Relaxed structures: Fm-3m KF(100) on P21/m ZrS3(001)

4 cells of KF(100) on 3 of ZrS3(001), with [001] along [100]; the film is strained by +3.4% and −2.5% in the plane and +0.2% along its normal. The learned potential PET-MAD placed the film on the substrate, for up to three pairs of terminations. DFT then relaxed up to 6 Å on each side of the interface, with the rest of the substrate held and the rest of the film rigid, and the same atoms of each slab alone.

The interface (28 F, 28 K, 54 S and 18 Zr atoms), relaxed in r2SCAN+rVV10:
128
Lattice="0 5.1429 0 -10.9101 0 0 0 0 56" pbc="T T F"
S -10.007 1.978 6.579
S -6.37 1.978 6.579
S -2.734 1.978 6.579
S -10 5.057 6.572
S -6.364 5.057 6.572
S -2.727 5.057 6.572
Zr -8.184 0.947 8.148
Zr -4.548 0.947 8.148
Zr -0.911 0.947 8.148
S -8.183 3.519 9.06
S -4.546 3.519 9.06
S -0.909 3.519 9.06
S -10.002 0.942 10.012
S -6.365 0.942 10.012
S -2.728 0.942 10.012
Zr -10.001 3.515 10.923
Zr -6.364 3.515 10.923
Zr -2.728 3.515 10.923
S -8.183 2.474 12.483
S -4.546 2.474 12.483
S -0.909 2.474 12.483
S -8.183 4.537 12.503
S -4.546 4.537 12.503
S -0.909 4.537 12.503
S -10.001 1.086 15.523
S -6.364 1.086 15.523
S -2.728 1.086 15.523
S -10.001 3.149 15.543
S -6.364 3.149 15.543
S -2.728 3.149 15.543
Zr -8.183 2.108 17.103
Zr -4.546 2.108 17.103
Zr -0.909 2.108 17.103
S -8.183 4.681 18
S -4.546 4.681 18
S -0.909 4.681 18
S -10.001 2.108 18.973
S -6.364 2.108 18.973
S -2.728 2.108 18.973
Zr -10.001 4.681 19.87
Zr -6.364 4.681 19.87
Zr -2.728 4.681 19.87
S -8.183 0.56 21.45
S -4.546 0.56 21.45
S -0.909 0.56 21.45
S -8.183 3.64 21.43
S -4.546 3.64 21.43
S -0.909 3.64 21.43
S -10.001 2.251 24.469
S -6.364 2.251 24.469
S -2.728 2.251 24.469
S -10.001 4.315 24.489
S -6.364 4.315 24.489
S -2.728 4.315 24.489
Zr -8.183 3.274 26.049
Zr -4.546 3.274 26.049
Zr -0.909 3.274 26.049
S -8.181 0.703 26.95
S -4.547 0.703 26.95
S -0.909 0.703 26.951
S -9.999 3.273 27.92
S -6.364 3.273 27.921
S -2.729 3.273 27.92
Zr -9.997 0.702 28.819
Zr -6.364 0.702 28.822
Zr -2.731 0.702 28.819
S -8.182 1.735 30.396
S -4.546 1.735 30.396
S -0.909 1.738 30.385
S -8.182 4.809 30.394
S -4.546 4.809 30.394
S -0.909 4.805 30.382
F -9.095 0.679 33.523
K -6.355 0.678 33.486
F -3.615 0.68 33.523
F -6.355 3.25 33.524
K -9.095 3.251 33.493
K -3.614 3.251 33.492
K -0.9 0.68 33.594
F -0.899 3.251 33.589
K -9.073 0.675 36.148
F -6.355 0.675 36.131
K -3.636 0.675 36.148
F -9.08 3.247 36.14
K -6.354 3.247 36.139
F -3.629 3.247 36.139
F -0.9 0.675 36.181
K -0.899 3.247 36.177
F -9.081 0.674 38.793
K -6.354 0.674 38.793
F -3.626 0.674 38.793
K -0.898 0.674 38.793
K -9.081 3.246 38.793
F -6.354 3.246 38.793
K -3.626 3.246 38.793
F -0.898 3.246 38.793
K -9.081 0.674 41.436
F -6.354 0.674 41.436
K -3.626 0.674 41.436
F -0.898 0.674 41.436
F -9.081 3.246 41.436
K -6.354 3.246 41.436
F -3.626 3.246 41.436
K -0.898 3.246 41.436
F -9.081 0.674 44.079
K -6.354 0.674 44.079
F -3.626 0.674 44.079
K -0.898 0.674 44.079
K -9.081 3.246 44.079
F -6.354 3.246 44.079
K -3.626 3.246 44.079
F -0.898 3.246 44.079
K -9.071 0.681 46.723
F -6.357 0.68 46.733
K -3.616 0.681 46.723
F -0.902 0.68 46.733
F -9.085 3.251 46.733
K -6.343 3.253 46.723
F -3.63 3.251 46.733
K -0.888 3.253 46.723
F -9.083 0.673 49.345
F -3.628 0.673 49.345
F -6.355 3.244 49.345
F -0.9 3.244 49.345
K -6.354 0.674 49.367
K -0.899 0.674 49.367
K -9.081 3.245 49.367
K -3.626 3.245 49.367

The strained slab of Fm-3m KF(100) alone (28 F and 28 K atoms), relaxed in r2SCAN+rVV10:
56
Lattice="0 5.1429 0 -10.9101 0 0 0 0 30.24" pbc="T T F"
F -9.081 0.669 7.206
K -6.352 0.669 7.188
F -3.625 0.669 7.206
K -0.897 0.669 7.188
K -9.08 3.24 7.188
F -6.353 3.24 7.206
K -3.625 3.24 7.188
F -0.898 3.24 7.206
K -9.08 0.669 9.836
F -6.353 0.67 9.829
K -3.625 0.669 9.836
F -0.898 0.67 9.829
F -9.081 3.241 9.829
K -6.352 3.241 9.836
F -3.626 3.241 9.829
K -0.897 3.241 9.836
F -9.079 0.669 12.478
K -6.352 0.669 12.478
F -3.625 0.669 12.478
K -0.897 0.669 12.478
K -9.079 3.24 12.478
F -6.352 3.24 12.478
K -3.625 3.24 12.478
F -0.897 3.24 12.478
K -9.079 0.669 15.12
F -6.352 0.669 15.12
K -3.625 0.669 15.12
F -0.897 0.669 15.12
F -9.079 3.24 15.12
K -6.352 3.24 15.12
F -3.625 3.24 15.12
K -0.897 3.24 15.12
F -9.079 0.669 17.763
K -6.352 0.669 17.763
F -3.625 0.669 17.763
K -0.897 0.669 17.763
K -9.079 3.24 17.763
F -6.352 3.24 17.763
K -3.625 3.24 17.763
F -0.897 3.24 17.763
K -9.069 0.676 20.408
F -6.356 0.674 20.417
K -3.614 0.676 20.408
F -0.9 0.674 20.417
F -9.083 3.246 20.417
K -6.342 3.247 20.408
F -3.628 3.246 20.417
K -0.887 3.247 20.408
F -9.081 0.668 23.03
F -3.626 0.668 23.03
F -6.354 3.239 23.03
F -0.898 3.239 23.03
K -6.352 0.668 23.052
K -0.897 0.668 23.052
K -9.08 3.24 23.052
K -3.625 3.24 23.052
